Relaxed crystal structures

CsTmCdTe3 (Cmcm), relaxed in r2SCAN:
{"group": "Cmcm", "cell": {"a": 4.489, "b": 17.118, "c": 11.78}, "sites": [["Cs", "4c", 0, 0.2509, 0.25], ["Tm", "4a", 0, 0, 0], ["Cd", "4c", 0, 0.54, 0.25], ["Te", "4c", 0, 0.9371, 0.25], ["Te", "8f", 0, 0.3798, 0.5442]]}

CsCdAlSe3 (C2221), relaxed in r2SCAN:
{"group": "C222_1", "cell": {"a": 10.285, "b": 12.475, "c": 6.253}, "sites": [["Cs", "4b", 0, 0.6718, 0.25], ["Cd", "4a", 0.1915, 0, 0], ["Al", "4a", 0.8634, 0, 0], ["Se", "4b", 0, 0.1069, 0.25], ["Se", "8c", 0.263, 0.877, 0.3023]]}

CsCdAlTe3 (C2221), relaxed in r2SCAN:
{"group": "C222_1", "cell": {"a": 10.969, "b": 13.113, "c": 6.644}, "sites": [["Cs", "4b", 0, 0.6616, 0.25], ["Cd", "4a", 0.1822, 0, 0], ["Al", "4a", 0.8608, 0, 0], ["Te", "4b", 0, 0.1159, 0.25], ["Te", "8c", 0.2674, 0.8708, 0.2929]]}

CsCdAlSe3 (C2), relaxed in r2SCAN:
{"group": "C2", "cell": {"a": 6.289, "b": 18.064, "c": 8.162, "beta": 111.81}, "sites": [["Cs", "2b", 0.5, 0.25, 0.5], ["Cs", "2b", 0, 0.435, 0.5], ["Cd", "2a", 0, -0.0017, 0], ["Cd", "2a", 0, 0.3523, 0], ["Al", "2a", 0, 0.1847, 0], ["Al", "2a", 0, 0.5401, 0], ["Se", "4c", 0.3218, 0.1021, 0.1747], ["Se", "4c", 0.8988, 0.2563, 0.2018], ["Se", "4c", 0.2879, 0.4578, 0.2012]]}

CsCdAlTe3 (P2221), relaxed in r2SCAN:
{"group": "P222_1", "cell": {"a": 11.123, "b": 6.333, "c": 6.281}, "sites": [["Cs", "2d", 0.5, 0.242, 0.25], ["Cd", "2a", 0.1538, 0, 0], ["Al", "2b", 0.8526, 0.5, 0], ["Te", "2c", 0, 0.2701, 0.25], ["Te", "4e", 0.2865, 0.7354, 0.2712]]}

CsCdAlSe3 (P2221), relaxed in r2SCAN:
{"group": "P222_1", "cell": {"a": 10.424, "b": 5.901, "c": 5.81}, "sites": [["Cs", "2d", 0.5, 0.2429, 0.25], ["Cd", "2a", 0.1504, 0, 0], ["Al", "2b", 0.8545, 0.5, 0], ["Se", "2c", 0, 0.2803, 0.25], ["Se", "4e", 0.2794, 0.7336, 0.2769]]}

CsCdBSe3 (Aem2), relaxed in r2SCAN:
{"group": "Aem2", "cell": {"a": 8.655, "b": 9.257, "c": 9.559}, "sites": [["Cs", "4c", 0.5978, 0.25, 0.36], ["Cd", "4a", 0, 0, 0.0361], ["B", "4c", 0.1846, 0.25, 0.2454], ["Se", "4c", 0.0349, 0.25, 0.3986], ["Se", "8d", 0.2595, 0.0644, 0.1732]]}

CsCdBS3 (Aem2), relaxed in r2SCAN:
{"group": "Aem2", "cell": {"a": 8.449, "b": 8.962, "c": 8.967}, "sites": [["Cs", "4c", 0.6051, 0.25, 0.36], ["Cd", "4a", 0, 0, 0.0453], ["B", "4c", 0.182, 0.25, 0.2591], ["S", "4c", 0.0408, 0.25, 0.4129], ["S", "8d", 0.252, 0.0718, 0.1874]]}

CsCdAlTe3 (P1), relaxed in r2SCAN:
{"group": "P1", "cell": {"a": 8.441, "b": 4.378, "c": 12.578, "alpha": 91.18, "beta": 99.16, "gamma": 88.87}, "sites": [["Cs", "1a", 0.834, 0, 0.339], ["Cs", "1a", 0.423, 0.5677, 0.6396], ["Cd", "1a", 0.0122, 0.0387, -0.0022], ["Cd", "1a", 0.4847, -0.1139, 0.975], ["Al", "1a", 0.3242, 0.5049, 0.2419], ["Al", "1a", 0.931, -0.0147, 0.7214], ["Te", "1a", 0.0311, 0.5429, 0.1399], ["Te", "1a", 0.5467, 0.4224, 0.1206], ["Te", "1a", 0.3612, 0.0123, 0.3682], ["Te", "1a", 0.2117, 0.1155, 0.8378], ["Te", "1a", 0.7193, 0.099, 0.8498], ["Te", "1a", 0.9012, 0.4884, 0.5961]]}

CsCdAsS3 (Ama2), relaxed in r2SCAN:
{"group": "Ama2", "cell": {"a": 8.366, "b": 18.141, "c": 4.604}, "sites": [["Cs", "4b", 0.25, 0.8049, 0.77], ["Cd", "4a", 0, 0, 0.0533], ["As", "4b", 0.25, 0.1201, 0.5829], ["S", "4b", 0.25, 0.9995, 0.7078], ["S", "8c", 0.0355, 0.1256, 0.2845]]}

CsCdSbS3 (Ama2), relaxed in r2SCAN:
{"group": "Ama2", "cell": {"a": 8.51, "b": 18.511, "c": 4.673}, "sites": [["Cs", "4b", 0.25, 0.8082, 0.72], ["Cd", "4a", 0, 0, 0.0408], ["Sb", "4b", 0.25, 0.1249, 0.5728], ["S", "4b", 0.25, 0.998, 0.7032], ["S", "8c", 0.027, 0.1261, 0.2404]]}

CsCdSbSe3 (Ama2), relaxed in r2SCAN:
{"group": "Ama2", "cell": {"a": 8.89, "b": 19.008, "c": 4.832}, "sites": [["Cs", "4b", 0.25, 0.8045, 0.72], ["Cd", "4a", 0, 0, 0.0365], ["Sb", "4b", 0.25, 0.1258, 0.579], ["Se", "4b", 0.25, 0.9949, 0.7], ["Se", "8c", 0.0243, 0.1288, 0.2387]]}
